Relaxed surfaces of CsPd3S4 (P6/mmm)

Miller indices refer to the conventional cell with roughly a = 6.2 Å, c = 6.5 Å. A slab's termination, or an adsorbate's site, needn't be the most stable one. Unless it was free, the lattice is the bulk crystal's, which may come from another functional.

A (0001) slab with H added as an adsorbate (4 Cs, 1 H, 12 Pd and 16 S atoms, net moment 1.9 μB), relaxed in r2SCAN with the first 17 atoms held:
33
Lattice="6.0204 0 0 0 10.4276 0 0 0 30.0835" pbc="T T F"
Cs 0 0 7.787
S 3.01 1.742 8.809
S 0 3.484 8.79
S 0 6.943 8.79
S 3.01 8.686 8.809
Pd 3.01 0 10.376
Pd 1.448 2.553 10.36
Pd 4.572 2.553 10.36
Pd 0 5.214 10.352
Pd 1.448 7.874 10.36
Pd 4.572 7.874 10.36
S 3.01 1.76 11.924
S 0 3.486 11.93
S 0 6.942 11.93
S 3.01 8.668 11.924
Cs 0 0 13.72
Cs 3.01 5.214 13.863
S 3.01 1.59 15.62
S 0 3.399 15.608
S 3.01 8.569 15.696
S 0 6.951 15.751
Pd 3.01 10.322 17.126
Pd 1.543 2.547 17.159
Pd 4.478 2.547 17.159
Pd 0 5.11 17.209
Pd 1.501 7.779 17.298
Pd 4.52 7.779 17.298
S 3.01 1.635 18.739
S 0 3.339 18.731
S 0 6.815 18.827
S 3.01 8.377 19.06
H 3.01 9.719 19.303
Cs 3.01 4.975 19.797

A (0001) slab with H added as an adsorbate (4 Cs, 1 H, 12 Pd and 16 S atoms, net moment 2.1 μB), relaxed in r2SCAN with the first 17 atoms held:
33
Lattice="6.0204 0 0 0 10.4276 0 0 0 30.0835" pbc="T T F"
Cs 0 0 7.787
S 3.01 1.742 8.809
S 0 3.484 8.79
S 0 6.943 8.79
S 3.01 8.686 8.809
Pd 3.01 0 10.376
Pd 1.448 2.553 10.36
Pd 4.572 2.553 10.36
Pd 0 5.214 10.352
Pd 1.448 7.874 10.36
Pd 4.572 7.874 10.36
S 3.01 1.76 11.924
S 0 3.486 11.93
S 0 6.942 11.93
S 3.01 8.668 11.924
Cs 0 0 13.72
Cs 3.01 5.214 13.863
S 0.066 6.965 15.584
S 3.077 8.686 15.608
S 3.075 1.736 15.734
S 0.066 3.47 15.718
Pd 0.059 5.29 17.202
Pd 1.596 7.771 17.165
Pd 4.557 7.764 17.164
Pd 3.082 10.329 17.22
Pd 1.537 2.64 17.28
Pd 4.617 2.63 17.279
S 3.077 1.659 18.706
S 0.064 3.589 18.84
S 0.067 7.016 18.761
S 3.078 8.597 18.761
Cs 3.077 5.279 19.706
H 3.093 1.558 20.054

A (0001) slab with H added as an adsorbate (4 Cs, 1 H, 12 Pd and 16 S atoms, net moment 2 μB), relaxed in r2SCAN with the first 17 atoms held:
33
Lattice="6.0204 0 0 0 10.4276 0 0 0 30.0835" pbc="T T F"
Cs 0 0 7.787
S 3.01 1.742 8.809
S 0 3.484 8.79
S 0 6.943 8.79
S 3.01 8.686 8.809
Pd 3.01 0 10.376
Pd 1.448 2.553 10.36
Pd 4.572 2.553 10.36
Pd 0 5.214 10.352
Pd 1.448 7.874 10.36
Pd 4.572 7.874 10.36
S 3.01 1.76 11.924
S 0 3.486 11.93
S 0 6.942 11.93
S 3.01 8.668 11.924
Cs 0 0 13.72
Cs 3.01 5.214 13.863
S 3.142 1.709 15.671
S 0.1 3.436 15.671
S 5.944 6.916 15.674
S 2.932 8.646 15.681
Pd 4.61 2.567 17.247
Pd 0.101 5.185 17.238
Pd 1.478 7.693 17.245
Pd 4.419 7.755 17.246
H 1.411 0.761 17.297
Pd 1.543 2.463 17.253
Pd 2.904 10.385 17.26
S 3.151 1.714 18.827
S 0.092 3.448 18.815
S 5.953 6.91 18.808
S 2.931 8.635 18.812
Cs 3.025 5.18 19.822

A (0001) slab (4 Cs, 12 Pd and 16 S atoms, net moment 2.9 μB), relaxed in r2SCAN with the first 17 atoms held:
32
Lattice="6.0204 0 0 0 10.4276 0 0 0 30.0835" pbc="T T F"
Cs 0 0 7.787
S 3.01 1.742 8.809
S 0 3.484 8.79
S 0 6.943 8.79
S 3.01 8.686 8.809
Pd 3.01 0 10.376
Pd 1.448 2.553 10.36
Pd 4.572 2.553 10.36
Pd 0 5.214 10.352
Pd 1.448 7.874 10.36
Pd 4.572 7.874 10.36
S 3.01 1.76 11.924
S 0 3.486 11.93
S 0 6.942 11.93
S 3.01 8.668 11.924
Cs 0 0 13.72
Cs 3.01 5.214 13.863
S 3.01 1.722 15.653
S 0 3.453 15.658
S 0 6.975 15.661
S 3.01 8.696 15.656
Pd 1.562 2.658 17.222
Pd 4.458 2.658 17.222
Pd 0 5.213 17.207
Pd 1.562 7.766 17.227
Pd 4.459 7.766 17.227
Pd 3.01 10.424 17.233
S 3.01 1.728 18.792
S 0 3.47 18.773
S 0 6.952 18.778
S 3.01 8.696 18.797
Cs 3.01 5.212 19.792

A (0001) slab with S added as an adsorbate (4 Cs, 12 Pd and 17 S atoms, net moment 1.4 μB), relaxed in r2SCAN with the first 17 atoms held:
33
Lattice="6.0204 0 0 0 10.4276 0 0 0 30.0835" pbc="T T F"
Cs 0 0 7.787
S 3.01 1.742 8.809
S 0 3.484 8.79
S 0 6.943 8.79
S 3.01 8.686 8.809
Pd 3.01 0 10.376
Pd 1.448 2.553 10.36
Pd 4.572 2.553 10.36
Pd 0 5.214 10.352
Pd 1.448 7.874 10.36
Pd 4.572 7.874 10.36
S 3.01 1.76 11.924
S 0 3.486 11.93
S 0 6.942 11.93
S 3.01 8.668 11.924
Cs 0 0 13.72
Cs 3.01 5.214 13.863
S 3.01 1.759 15.622
S 3.01 8.669 15.622
S 0 3.475 15.745
S 0 6.953 15.745
Pd 3.01 0 16.996
Pd 1.461 2.484 17.235
Pd 4.559 2.484 17.235
Pd 1.461 7.944 17.235
Pd 4.559 7.944 17.235
Pd 0 5.214 17.306
S 0 3.412 18.83
S 0 7.015 18.83
S 3.01 1.712 18.877
S 3.01 8.715 18.877
Cs 3.01 5.214 19.746
S 3.01 0 20.065

A (0001) slab with S added as an adsorbate (4 Cs, 12 Pd and 17 S atoms, net moment 3 μB), relaxed in r2SCAN with the first 17 atoms held:
33
Lattice="6.0204 0 0 0 10.4276 0 0 0 30.0835" pbc="T T F"
Cs 0 0 7.787
S 3.01 1.742 8.809
S 0 3.484 8.79
S 0 6.943 8.79
S 3.01 8.686 8.809
Pd 3.01 0 10.376
Pd 1.448 2.553 10.36
Pd 4.572 2.553 10.36
Pd 0 5.214 10.352
Pd 1.448 7.874 10.36
Pd 4.572 7.874 10.36
S 3.01 1.76 11.924
S 0 3.486 11.93
S 0 6.942 11.93
S 3.01 8.668 11.924
Cs 0 0 13.72
Cs 3.01 5.214 13.863
S 3.01 8.598 15.635
S 3.01 1.642 15.671
S 0 3.377 15.696
S 0 6.862 15.662
Pd 1.559 7.684 17.219
Pd 4.461 7.684 17.219
Pd 3.01 10.319 17.228
Pd 1.554 2.52 17.272
Pd 4.466 2.52 17.272
Pd 0 5.153 17.254
S 0 3.367 18.731
S 3.01 1.588 18.816
S 0 6.912 18.785
S 3.01 8.595 18.789
Cs 3.01 5.193 20.033
S 0 3.408 20.703

A (0001) slab with S added as an adsorbate (4 Cs, 12 Pd and 17 S atoms, net moment 2.7 μB), relaxed in r2SCAN with the first 17 atoms held:
33
Lattice="6.0204 0 0 0 10.4276 0 0 0 30.0835" pbc="T T F"
Cs 0 0 7.787
S 3.01 1.742 8.809
S 0 3.484 8.79
S 0 6.943 8.79
S 3.01 8.686 8.809
Pd 3.01 0 10.376
Pd 1.448 2.553 10.36
Pd 4.572 2.553 10.36
Pd 0 5.214 10.352
Pd 1.448 7.874 10.36
Pd 4.572 7.874 10.36
S 3.01 1.76 11.924
S 0 3.486 11.93
S 0 6.942 11.93
S 3.01 8.668 11.924
Cs 0 0 13.72
Cs 3.01 5.214 13.863
S 0 6.994 15.595
S 3.01 8.735 15.625
S 3.01 1.753 15.724
S 0 3.448 15.709
Pd 0 5.277 17.192
Pd 1.547 7.784 17.178
Pd 4.473 7.784 17.178
Pd 1.563 2.727 17.287
Pd 4.457 2.727 17.287
Pd 3.01 10.382 17.272
S 0 7.005 18.742
S 3.01 1.687 18.762
S 0 3.587 18.811
S 3.01 8.624 18.777
Cs 3.01 5.275 19.936
S 3.01 1.767 20.708
